Relaxed structures from a DFT study of these cases:
- a Zn vacancy near the interface of amorphous HfO2 on amorphous InGaZn4O7
- a Zn vacancy with added 2 H near the interface of amorphous HfO2 on amorphous InGaZn4O7

They can include metastable forms and reference structures, such as a clean host or a free molecule. Learned potentials proposed many of the starting structures, and made any amorphous part.

A periodic cell (Ga11H2Hf40In11O157Zn43, charge +3, net moment 1 μB), relaxed in r2SCAN:
264
Lattice="11 0 0 0 11 0 0 0 26.5684" pbc="T T T"
O 4.391 8.589 0.15
O 10.973 7.058 0.532
O 2.972 6.438 0.68
In 1.477 2.437 0.893
O 6.762 8.91 0.945
O 9.746 9.415 0.906
Zn 7.344 7.054 1.085
Zn 0.178 10.715 1.062
O 6.191 5.493 1.321
Zn 5.925 1.735 1.466
O 1.304 4.409 1.504
Zn 2.883 8.303 1.509
O 1.889 9.906 1.479
O 5.185 10.938 1.514
In 8.01 10.43 1.587
O 10.869 1.483 2.045
Zn 4.434 5.929 1.994
Zn 10.21 7.832 2.186
Zn 3.351 10.989 2.178
O 7.787 1.358 2.286
O 2.629 1.765 2.516
Zn 5.529 9.08 2.526
O 5.371 3.193 2.562
O 8.902 4.01 2.647
Zn 6.928 4.285 2.685
O 8.453 7.135 2.737
Ga 9.296 2.246 2.778
O 4.261 7.709 2.912
Zn 1.488 5.076 3.271
O 3.474 5.308 3.615
O 7.073 9.868 3.615
O 0.11 6.415 3.67
Zn 0.971 1.704 3.758
In 3.739 3.106 3.779
O 10.219 9.055 4.008
O 4.012 10.458 4.032
In 9.072 5.572 4.081
Zn 8.175 8.469 4.302
Zn 5.813 0.063 4.496
O 9.898 1.718 4.519
O 1.71 3.394 4.476
O 7.114 4.765 4.613
Ga 3.613 6.936 4.635
O 2.179 8.253 4.555
Ga 0.403 7.841 4.824
Zn 10.075 10.795 4.838
O 5.085 1.896 5.006
O 1.252 0.197 5.144
Ga 2.716 9.927 5.155
Zn 6.397 3.228 5.435
O 8.278 7.075 5.605
O 5.033 7.331 5.78
Zn 1.018 4.511 5.95
O 10.031 4.798 5.85
Zn 9.532 2.903 6.093
O 2.36 5.944 6.137
Zn 6.478 6.031 6.064
O 9.099 10.422 6.482
O 6.06 10.709 6.556
Ga 1.184 1.204 6.72
O 5.305 4.341 6.747
O 0.187 7.79 6.66
Zn 4.702 1.261 6.779
O 7.758 2.314 6.802
Zn 5.263 8.869 6.944
O 3.193 9.407 6.9
O 0.351 2.788 6.991
Ga 7.723 0.438 7.1
In 9.39 6.384 7.241
Zn 3.662 5.1 7.349
O 2.884 1.14 7.439
Zn 2.08 7.508 7.496
Zn 10.345 9.326 7.569
O 0.544 10.884 7.916
O 7.446 5.587 7.967
In 6.563 3.644 8.368
O 5.243 1.994 8.496
Ga 2.622 10.428 8.466
O 3.571 6.673 8.604
O 10.562 5.47 8.743
O 6.187 8.314 8.749
Zn 0.469 3.753 8.796
O 2.436 4.077 8.834
O 9.427 7.981 8.785
O 7.756 0.187 8.992
Zn 3.296 2.348 9.122
O 1.991 8.748 9.214
Zn 5.785 0.395 9.449
O 4.251 10.272 9.457
Ga 0.273 0.655 9.633
In 6.328 6.388 9.647
Zn 4.181 8.337 9.625
In 7.959 9.153 9.597
O 10.606 2.314 9.826
O 5.247 4.612 9.904
O 2.082 0.584 9.962
Ga 9.86 6.242 10.218
O 7.507 3.372 10.315
In 3.325 5.411 10.319
Zn 8.004 1.541 10.543
O 10.456 10.273 10.514
O 8.071 6.414 10.908
O 3.743 2.361 11.05
In 1.072 8.948 11.015
O 4.66 7.055 11.063
O 6.183 1.014 11.267
Zn 5.601 3.067 11.327
O 10.734 7.395 11.409
In 3.696 0.258 11.492
O 10.323 4.766 11.492
Zn 8.328 4.519 11.639
O 7.88 9.386 11.639
Zn 10.578 2.808 11.708
O 2.37 4.878 12.119
O 4.87 9.656 12.133
Zn 9.355 10.612 12.07
O 9.04 1.586 12.227
H 10.226 7.301 12.266
Zn 2.491 2.841 12.365
O 2.469 7.73 12.38
O 1.812 10.361 12.403
Zn 7.873 7.684 12.621
Ga 4.621 7.97 12.736
Zn 0.611 5.521 12.829
Zn 6.426 10.702 12.76
O 0.809 2.174 13.063
O 5.21 3.952 13.113
H 2.193 9.79 13.094
O 3.958 0.883 13.524
O 8.23 4.201 13.547
O 6.18 7.072 13.454
O 1.515 7.405 13.485
Zn 3.601 4.997 13.696
O 9.406 6.954 13.69
Ga 8.316 2.35 13.83
O 10.119 10.109 13.752
Zn 0.729 0.301 13.933
O 6.665 1.609 13.982
Zn 6.449 5.104 13.994
Zn 10.661 8.335 14.301
O 7.105 9.607 14.293
O 2.967 3.201 14.355
O 10.998 4.62 14.548
O 4.327 8.461 14.629
Hf 4.917 2.274 14.667
Zn 3.968 10.452 14.861
O 2.007 9.898 15.03
Hf 1.145 3.019 15.076
O 9.348 1.586 15.152
Hf 9.277 5.478 15.278
O 3.107 5.919 15.316
Hf 8.676 10.377 15.35
Hf 2.447 7.845 15.473
Hf 6.442 7.93 15.501
O 7.261 6.006 15.571
O 0.949 1.177 15.728
O 5.182 3.948 15.933
O 0.497 7.597 15.883
O 4.746 0.844 16.142
O 8.413 8.409 16.122
O 8.325 3.898 16.189
O 10.365 9.921 16.389
O 7.597 0.486 16.597
O 1.903 3.604 16.851
O 5.273 6.63 16.949
O 5.76 9.176 16.948
Hf 1.289 10.521 16.974
Hf 8.827 2.155 17.15
Hf 3.509 4.863 17.066
O 9.737 6.082 17.156
O 2.764 8.849 17.226
Hf 6.655 4.738 17.339
Hf 10.108 8.077 17.425
Hf 5.86 0.141 17.704
O 2.048 0.895 18.142
O 10.264 3.55 18.06
O 10.204 1.002 18.205
O 7.273 2.875 18.234
Hf 4.431 8.001 18.194
O 2.985 6.333 18.327
O 4.915 4.294 18.455
Hf 0.944 2.454 18.566
O 0.318 9.465 18.579
O 7.634 5.856 18.75
O 8.772 8.678 18.879
O 7.466 0.268 19.047
O 4.705 9.945 18.959
O 5.129 1.544 19.232
Hf 9.528 5.154 19.197
O 2.299 3.859 19.34
O 0.306 6.92 19.29
Hf 9.35 10.638 19.559
O 5.605 7.469 19.796
Hf 4.19 3.28 20.072
Hf 1.813 5.719 20.138
Hf 7.191 2.001 20.271
O 8.628 3.654 20.344
Hf 7.65 7.707 20.264
Hf 1.053 8.801 20.337
O 0.593 2.034 20.521
O 2.38 10.348 20.549
Hf 4.347 0.005 20.578
O 10.922 4.728 20.72
O 2.716 7.619 20.675
O 8.97 1.152 20.816
O 8.951 6.418 20.949
O 10.861 10.361 21.035
O 5.905 3.431 21.102
O 3.325 1.712 21.171
O 3.634 5.101 21.185
O 8.343 9.518 21.261
O 6.162 0.546 21.444
Hf 9.971 2.764 21.584
Hf 4.689 7.352 21.653
Hf 1.567 0.747 21.826
O 4.698 9.447 21.881
O 10.975 7.983 22.014
O 6.698 7.979 22.132
O 1.409 5.923 22.309
Hf 10.214 5.931 22.498
O 5.789 5.875 22.647
O 7.907 2.553 22.687
Hf 6.593 10.027 22.682
Hf 9.906 9.817 22.838
O 10.848 1.193 22.951
O 1.796 3.278 23.012
Hf 6.54 4.044 22.957
O 1.583 9.747 22.998
Hf 3.009 4.724 23.146
O 10.342 3.964 23.195
O 3.583 7.213 23.358
Hf 1.57 7.721 23.415
O 8.277 5.413 23.507
O 8.3 10.847 23.547
O 4.645 3.476 23.64
O 8.881 8.178 23.718
O 2.39 0.985 23.773
Hf 7.103 7.072 24.081
O 5.743 0.603 24.227
O 0 6.723 24.435
Hf 0.584 2.479 24.495
O 6.078 8.88 24.492
Hf 7.752 1.424 24.663
O 10.761 9.659 24.749
Hf 4.054 1.852 24.813
Zn 9.14 4.09 24.857
O 2.492 5.622 24.895
O 7.161 3.503 25.003
Hf 1.838 10.419 25.001
O 9.533 2.135 25.106
O 2.179 8.405 25.238
O 5.61 6.099 25.257
Hf 3.903 7.132 25.495
Hf 9.88 8.051 25.633
O 2.45 2.853 25.656
O 0.004 4.084 25.725
O 3.678 0.014 25.752
O 8.187 7.008 25.89
O 0.802 0.858 26.043
Hf 5.56 10.139 26.076
O 7.329 0.29 26.296
Zn 5.929 4.412 26.268
O 5.228 2.582 26.365
Hf 1.13 5.577 26.445

A periodic cell (Ga11H2Hf40In11O157Zn43, charge +3, net moment 1 μB), relaxed in r2SCAN:
264
Lattice="11 0 0 0 11 0 0 0 26.5684" pbc="T T T"
O 4.39 8.579 0.164
O 10.959 7.082 0.538
O 2.969 6.436 0.669
In 1.536 2.435 0.88
O 6.776 8.921 0.936
O 9.751 9.45 0.878
Zn 7.331 7.052 1.069
Zn 0.226 10.713 1.051
O 6.187 5.486 1.304
Zn 5.888 1.743 1.474
O 1.336 4.403 1.502
Zn 2.878 8.298 1.504
In 8.008 10.459 1.561
O 5.174 10.921 1.553
O 1.859 9.871 1.651
O 10.899 1.495 2.023
Zn 4.431 5.914 1.981
Zn 10.2 7.864 2.181
Zn 3.351 10.96 2.24
O 7.797 1.369 2.278
O 2.653 1.759 2.514
Zn 5.548 9.074 2.522
O 5.397 3.187 2.627
O 8.915 4.009 2.628
Zn 6.943 4.284 2.663
O 8.452 7.134 2.725
Ga 9.316 2.245 2.751
O 4.283 7.7 2.908
Zn 1.493 5.056 3.279
O 3.473 5.307 3.62
O 7.084 9.87 3.618
Zn 0.983 1.677 3.742
O 0.114 6.394 3.664
In 3.746 3.099 3.794
O 10.218 9.035 4.005
In 9.078 5.564 4.061
O 4.016 10.437 4.088
Zn 8.166 8.455 4.293
Zn 5.819 0.048 4.505
O 9.896 1.695 4.501
O 1.714 3.367 4.478
O 7.129 4.755 4.614
Ga 3.639 6.939 4.608
O 2.193 8.226 4.59
Ga 0.411 7.819 4.804
Zn 10.048 10.778 4.823
O 5.085 1.868 5.026
O 1.238 0.163 5.136
Ga 2.71 9.906 5.191
Zn 6.394 3.211 5.394
O 8.277 7.067 5.604
O 10.017 4.759 5.83
O 5.027 7.299 5.798
Zn 1.002 4.471 5.953
Zn 9.512 2.868 6.075
Zn 6.482 6.004 6.055
O 2.326 5.9 6.158
O 9.065 10.4 6.48
O 0.175 7.758 6.638
O 6.038 10.677 6.581
Ga 1.168 1.168 6.707
O 5.295 4.302 6.744
Zn 4.692 1.244 6.79
O 7.738 2.292 6.803
O 3.179 9.366 6.946
O 0.332 2.748 6.984
Zn 5.253 8.842 6.952
Ga 7.693 0.421 7.111
In 9.388 6.336 7.214
Zn 3.653 5.069 7.314
O 2.871 1.082 7.415
Zn 2.055 7.471 7.481
Zn 10.329 9.285 7.509
O 0.509 10.832 7.888
O 7.434 5.56 7.965
In 6.538 3.607 8.362
O 5.201 1.959 8.528
Ga 2.583 10.407 8.488
O 3.557 6.642 8.594
O 10.591 5.463 8.703
Zn 0.421 3.714 8.79
O 2.401 4.018 8.846
O 9.46 7.927 8.793
O 6.158 8.32 8.792
O 7.698 0.169 9.005
Zn 3.233 2.278 9.138
O 1.957 8.721 9.247
Zn 5.741 0.374 9.492
In 8.006 9.145 9.55
Ga 0.186 0.633 9.58
In 6.31 6.383 9.627
Zn 4.084 8.286 9.63
O 4.185 10.249 9.585
O 10.453 2.267 9.738
O 2.001 0.64 9.896
O 5.239 4.61 9.914
Ga 9.879 6.261 10.168
O 7.44 3.293 10.317
In 3.296 5.361 10.281
O 10.32 10.292 10.505
Zn 7.948 1.471 10.611
O 8.084 6.388 10.864
In 0.972 9.039 11.007
O 3.727 2.296 11.081
O 4.557 7.029 11.114
O 6.14 0.963 11.345
Zn 5.569 3.034 11.335
O 10.257 4.678 11.351
O 10.861 7.301 11.429
In 3.648 0.194 11.545
Zn 10.458 2.693 11.619
Zn 8.287 4.487 11.561
O 7.841 9.29 11.582
H 5.929 9.402 11.615
O 2.284 4.886 12.069
O 5.097 9.52 12.118
Zn 9.249 10.546 12.156
O 8.957 1.524 12.322
Zn 2.388 2.83 12.266
H 10.327 7.25 12.283
O 1.938 10.257 12.315
Zn 7.969 7.623 12.571
O 2.505 7.733 12.585
Zn 0.464 5.264 12.748
Ga 4.656 7.849 12.833
O 0.735 2.168 12.929
O 5.163 3.945 13.112
Zn 6.276 0.081 13.161
O 6.278 7.071 13.411
O 8.248 4.258 13.485
O 4.273 0.627 13.559
O 1.724 7.461 13.626
Zn 3.492 4.854 13.652
O 9.492 6.937 13.661
O 10.165 10.022 13.781
Ga 8.41 2.45 13.939
Zn 6.45 5.096 13.909
Zn 1.041 10.882 13.892
O 6.712 1.829 14.141
O 2.873 2.996 14.267
O 7.155 9.709 14.294
Zn 10.713 8.258 14.437
O 10.964 4.588 14.498
Hf 4.837 2.323 14.719
O 4.378 8.34 14.682
Hf 0.898 2.771 14.95
Zn 3.929 10.351 15.02
O 9.688 1.96 15.203
O 3.108 5.769 15.237
O 2.074 9.668 15.174
Hf 9.26 5.45 15.256
Hf 8.776 10.276 15.397
O 7.255 5.992 15.477
Hf 6.494 7.945 15.466
O 1.111 0.923 15.567
Hf 2.559 7.674 15.806
O 5.053 3.935 15.984
O 0.581 7.5 15.977
O 8.471 8.376 16.069
O 4.729 0.903 16.179
O 8.238 3.909 16.168
O 7.721 0.582 16.472
O 10.443 9.822 16.474
O 1.713 3.477 16.707
O 5.823 9.325 16.865
Hf 3.328 4.731 17.012
O 5.556 6.809 16.976
O 9.662 6.063 17.124
Hf 1.358 10.503 17.054
Hf 8.821 2.235 17.216
Hf 6.615 4.869 17.325
O 2.914 9.091 17.37
Hf 10.199 7.994 17.53
Hf 5.952 0.26 17.669
O 3.017 6.62 17.657
O 2.078 0.975 18.142
O 10.308 1.021 18.147
O 10.197 3.583 18.136
Hf 4.59 8.15 18.148
O 7.265 3.01 18.268
O 4.835 4.492 18.424
Hf 0.924 2.502 18.53
O 0.393 9.408 18.698
O 7.617 5.919 18.764
O 8.773 8.738 18.833
O 7.594 0.453 18.943
O 4.926 10.051 18.989
O 2.281 4.088 19.12
O 5.177 1.65 19.202
Hf 9.486 5.215 19.214
O 0.2 6.754 19.159
Hf 9.407 10.688 19.555
O 5.593 7.527 19.81
Hf 4.212 3.414 20.037
Hf 7.216 2.105 20.298
Hf 1.643 5.708 20.28
Hf 7.649 7.802 20.267
O 8.601 3.743 20.417
Hf 4.397 0.143 20.545
O 0.609 2.176 20.511
Hf 1.177 8.963 20.486
O 2.698 7.563 20.575
O 2.437 10.495 20.559
O 9.017 1.232 20.782
O 10.857 4.772 20.814
O 8.934 6.512 20.944
O 3.337 1.861 21.09
O 5.89 3.535 21.084
O 10.893 10.476 21.064
O 3.497 5.026 21.221
O 8.388 9.582 21.21
O 6.189 0.618 21.421
Hf 9.963 2.842 21.624
Hf 4.676 7.448 21.671
Hf 1.593 0.928 21.832
O 4.678 9.538 21.852
O 10.987 7.999 22
O 6.689 8.082 22.14
O 1.366 5.919 22.372
O 5.742 5.947 22.605
Hf 10.091 6.008 22.578
O 7.847 2.579 22.651
Hf 6.523 10.122 22.733
Hf 9.88 9.871 22.819
O 1.694 3.199 22.94
O 1.641 9.691 22.916
O 10.847 1.228 22.959
Hf 6.531 4.115 22.981
Hf 2.92 4.639 23.172
O 10.263 4.021 23.266
O 8.209 5.499 23.44
O 3.553 7.295 23.352
Hf 1.529 7.709 23.474
O 8.278 10.88 23.542
O 4.616 3.502 23.647
O 2.481 0.963 23.712
O 8.893 8.187 23.69
Hf 7.071 7.125 24.068
O 5.72 0.605 24.201
Hf 0.493 2.493 24.545
O 10.948 6.728 24.477
O 6.033 8.914 24.502
Hf 7.744 1.494 24.671
O 10.791 9.656 24.69
Hf 4.081 1.878 24.868
O 2.438 5.67 24.87
Hf 1.864 10.438 24.914
O 7.182 3.568 24.974
Zn 9.108 4.138 24.958
O 9.528 2.075 25.138
O 5.594 6.108 25.229
O 2.166 8.44 25.27
Hf 3.898 7.143 25.483
O 2.383 2.903 25.577
Hf 9.862 8.094 25.641
O 3.657 0.016 25.774
O 10.948 4.107 25.78
O 8.175 7.043 25.869
O 0.847 0.842 26.027
Hf 5.534 10.155 26.105
O 7.284 0.328 26.288
Zn 5.905 4.377 26.258
O 5.13 2.563 26.402
Hf 1.11 5.59 26.462

A periodic cell (Ga11H2Hf40In11O157Zn43, charge +3, net moment 1 μB), relaxed in r2SCAN:
264
Lattice="11 0 0 0 11 0 0 0 26.5684" pbc="T T T"
O 4.413 8.613 0.18
O 0.01 7.075 0.51
O 3.027 6.442 0.661
In 1.522 2.438 0.917
O 6.812 8.936 0.916
O 9.774 9.438 0.876
Zn 7.362 7.062 1.062
Zn 0.225 10.721 1.069
O 6.213 5.497 1.291
Zn 5.893 1.775 1.488
O 1.342 4.416 1.531
Zn 2.898 8.309 1.48
O 5.19 10.949 1.545
O 1.896 9.895 1.581
In 8.04 10.474 1.552
Zn 4.453 5.894 1.979
O 10.897 1.493 2.055
Zn 10.231 7.844 2.163
Zn 3.361 10.984 2.245
O 7.801 1.386 2.274
Zn 5.577 9.099 2.485
O 2.649 1.773 2.556
O 5.375 3.23 2.62
O 8.931 4.024 2.616
Zn 6.956 4.294 2.65
O 8.476 7.144 2.72
Ga 9.316 2.261 2.768
O 4.323 7.72 2.891
Zn 1.485 5.059 3.323
O 3.468 5.345 3.631
O 7.089 9.884 3.606
O 0.12 6.427 3.652
Zn 0.98 1.714 3.781
In 3.746 3.121 3.828
O 10.229 9.064 4.002
In 9.1 5.573 4.058
O 4.008 10.443 4.085
Zn 8.202 8.485 4.275
Zn 5.812 0.049 4.507
O 9.894 1.732 4.52
O 1.717 3.396 4.531
Ga 3.633 7.019 4.535
O 7.151 4.76 4.592
O 2.187 8.277 4.568
Ga 0.412 7.839 4.812
Zn 10.052 10.808 4.824
O 5.085 1.877 5.03
O 1.227 0.203 5.167
Ga 2.699 9.952 5.209
Zn 6.417 3.21 5.382
O 8.268 7.093 5.597
O 10.009 4.787 5.843
O 4.936 7.219 5.884
Zn 6.55 6.025 6.022
Zn 9.491 2.9 6.098
Zn 1.005 4.469 6.058
O 2.251 5.95 6.185
O 9.036 10.425 6.449
O 0.137 7.791 6.637
O 6.011 10.683 6.561
Ga 1.133 1.203 6.749
O 5.311 4.312 6.69
Zn 4.667 1.26 6.8
O 7.713 2.307 6.803
O 3.181 9.414 6.95
Zn 3.919 5.512 7.045
Zn 5.222 8.862 6.979
Ga 7.662 0.431 7.102
O 0.284 2.772 7.058
In 9.353 6.36 7.24
O 2.841 1.123 7.442
Zn 1.95 7.485 7.541
Zn 10.272 9.317 7.503
O 0.478 10.843 7.9
O 7.382 5.598 7.96
In 6.483 3.642 8.366
O 5.167 1.987 8.532
Ga 2.556 10.444 8.501
O 3.5 6.665 8.588
O 10.483 5.45 8.731
O 9.432 7.972 8.782
O 6.125 8.33 8.792
Zn 0.225 3.676 8.932
O 7.672 0.173 8.98
Zn 3.2 2.317 9.166
O 2.123 3.9 9.246
O 1.949 8.757 9.245
Zn 5.732 0.445 9.564
Ga 0.129 0.583 9.614
Zn 4.074 8.328 9.604
In 7.979 9.168 9.571
O 4.161 10.306 9.587
In 6.301 6.393 9.668
O 10.204 2.131 9.786
O 1.937 0.67 9.922
O 5.186 4.623 9.905
In 3.233 5.363 10.25
Ga 9.916 6.302 10.237
O 7.412 3.355 10.32
Zn 8.095 1.56 10.506
O 10.274 10.226 10.516
O 8.085 6.408 10.882
In 0.895 8.914 11.011
O 3.763 2.257 11.117
O 4.583 7.053 11.056
O 6.295 1.019 11.343
Zn 5.591 3.02 11.343
O 10.23 4.602 11.357
In 3.525 0.182 11.541
O 10.975 7.159 11.476
Zn 8.274 4.517 11.585
O 7.807 9.273 11.613
H 5.958 9.479 11.554
Zn 10.459 2.68 11.659
O 5.113 9.576 12.046
O 2.298 4.966 12.138
Zn 2.365 2.925 12.184
Zn 9.226 10.537 12.162
O 1.856 10.197 12.309
O 8.966 1.51 12.36
Zn 0.395 5.508 12.649
Zn 8.031 7.594 12.581
O 2.571 7.753 12.564
Ga 4.734 7.886 12.736
O 0.773 2.16 12.908
Zn 6.291 0.098 13.111
O 5.178 3.952 13.17
O 6.27 7.036 13.425
O 4.277 0.674 13.504
O 8.227 4.286 13.531
Zn 3.494 4.811 13.68
O 1.832 7.568 13.65
O 10.136 9.905 13.77
Ga 8.39 2.453 13.912
O 9.307 6.888 13.871
Zn 0.99 10.837 13.89
Zn 6.446 5.119 13.993
O 6.713 1.818 14.182
O 2.864 2.99 14.258
Zn 10.767 8.086 14.288
O 7.015 9.651 14.333
O 0.048 4.722 14.521
O 4.37 8.449 14.531
Hf 4.821 2.318 14.71
Hf 0.876 2.78 14.905
Zn 4.001 10.435 14.961
O 9.74 2.095 15.155
H 1.707 5.473 15.171
O 2.189 9.756 15.239
Hf 9.227 5.427 15.295
O 2.668 5.662 15.313
Hf 8.719 10.091 15.372
O 1.049 0.922 15.527
Hf 6.354 7.928 15.496
O 7.063 5.967 15.713
Hf 2.717 7.814 15.763
O 0.692 7.544 15.941
O 4.939 3.942 16.003
O 8.373 8.301 16.126
O 4.809 0.864 16.173
O 8.201 3.847 16.161
O 10.423 9.777 16.432
O 7.796 0.478 16.475
O 4.653 6.98 16.607
O 1.684 3.449 16.713
O 5.826 9.188 17.007
Hf 1.297 10.528 17.035
Hf 8.901 2.141 17.119
Hf 3.289 4.646 17.214
O 9.757 6.038 17.163
Hf 6.619 4.558 17.356
Hf 10.277 7.983 17.509
O 2.727 8.93 17.499
Hf 5.979 0.159 17.699
O 2.108 0.952 18.098
O 10.349 0.972 18.087
O 10.196 3.523 18.093
O 7.282 2.778 18.211
O 2.858 6.298 18.248
Hf 4.39 8.075 18.319
Hf 0.925 2.444 18.528
O 4.878 4.333 18.48
O 7.562 5.714 18.662
O 0.302 9.533 18.686
O 8.81 8.659 18.811
O 7.57 0.264 18.995
O 4.793 10.01 18.966
O 2.362 3.897 19.129
O 5.192 1.563 19.243
Hf 9.447 5.128 19.188
O 0.363 7.027 19.249
Hf 9.453 10.605 19.533
O 5.689 7.491 19.793
Hf 4.234 3.295 20.117
Hf 1.836 5.749 20.079
Hf 7.24 1.988 20.309
Hf 7.707 7.834 20.296
O 8.624 3.674 20.359
Hf 1.141 8.855 20.383
O 0.663 2.096 20.512
O 2.873 7.653 20.488
O 2.436 10.411 20.515
Hf 4.388 0.063 20.573
O 9.067 1.183 20.73
O 10.952 4.77 20.654
O 8.976 6.465 20.859
O 5.947 3.461 21.088
O 3.586 5.048 21.141
O 10.945 10.427 21.064
O 3.362 1.757 21.184
O 8.49 9.535 21.191
O 6.213 0.555 21.438
Hf 10.017 2.79 21.575
Hf 4.739 7.444 21.665
Hf 1.6 0.781 21.836
O 4.693 9.514 21.898
O 10.993 8.043 22.016
O 1.442 6.016 22.247
O 6.731 8.098 22.156
Hf 10.228 5.966 22.447
O 7.909 2.557 22.62
O 5.791 5.933 22.595
Hf 9.904 9.893 22.829
Hf 6.512 10.13 22.821
O 10.866 1.237 22.923
O 1.792 3.349 23.022
Hf 6.601 4.109 22.952
O 1.709 9.753 22.961
Hf 3.024 4.773 23.134
O 10.334 4.02 23.166
O 3.581 7.258 23.319
O 8.292 5.53 23.381
Hf 1.552 7.749 23.464
O 8.294 10.922 23.505
O 4.669 3.533 23.635
O 2.377 1.05 23.778
O 8.853 8.301 23.758
Hf 7.129 7.111 24.072
O 5.74 0.591 24.212
O 10.96 6.747 24.397
Hf 0.595 2.505 24.509
O 5.998 8.878 24.529
Hf 7.805 1.524 24.669
O 10.837 9.658 24.694
Hf 4.082 1.94 24.873
O 7.246 3.597 24.933
Zn 9.189 4.18 24.879
O 2.474 5.711 24.864
Hf 1.885 10.459 24.975
O 9.59 2.11 25.085
O 5.628 6.116 25.221
O 2.217 8.449 25.26
Hf 3.95 7.182 25.473
Hf 9.893 8.086 25.622
O 2.438 2.919 25.665
O 0.014 4.128 25.721
O 3.691 0.057 25.758
O 8.224 6.996 25.87
O 0.853 0.864 26.063
Hf 5.561 10.188 26.105
Zn 5.961 4.396 26.229
O 7.339 0.33 26.268
O 5.208 2.574 26.372
Hf 1.171 5.579 26.469
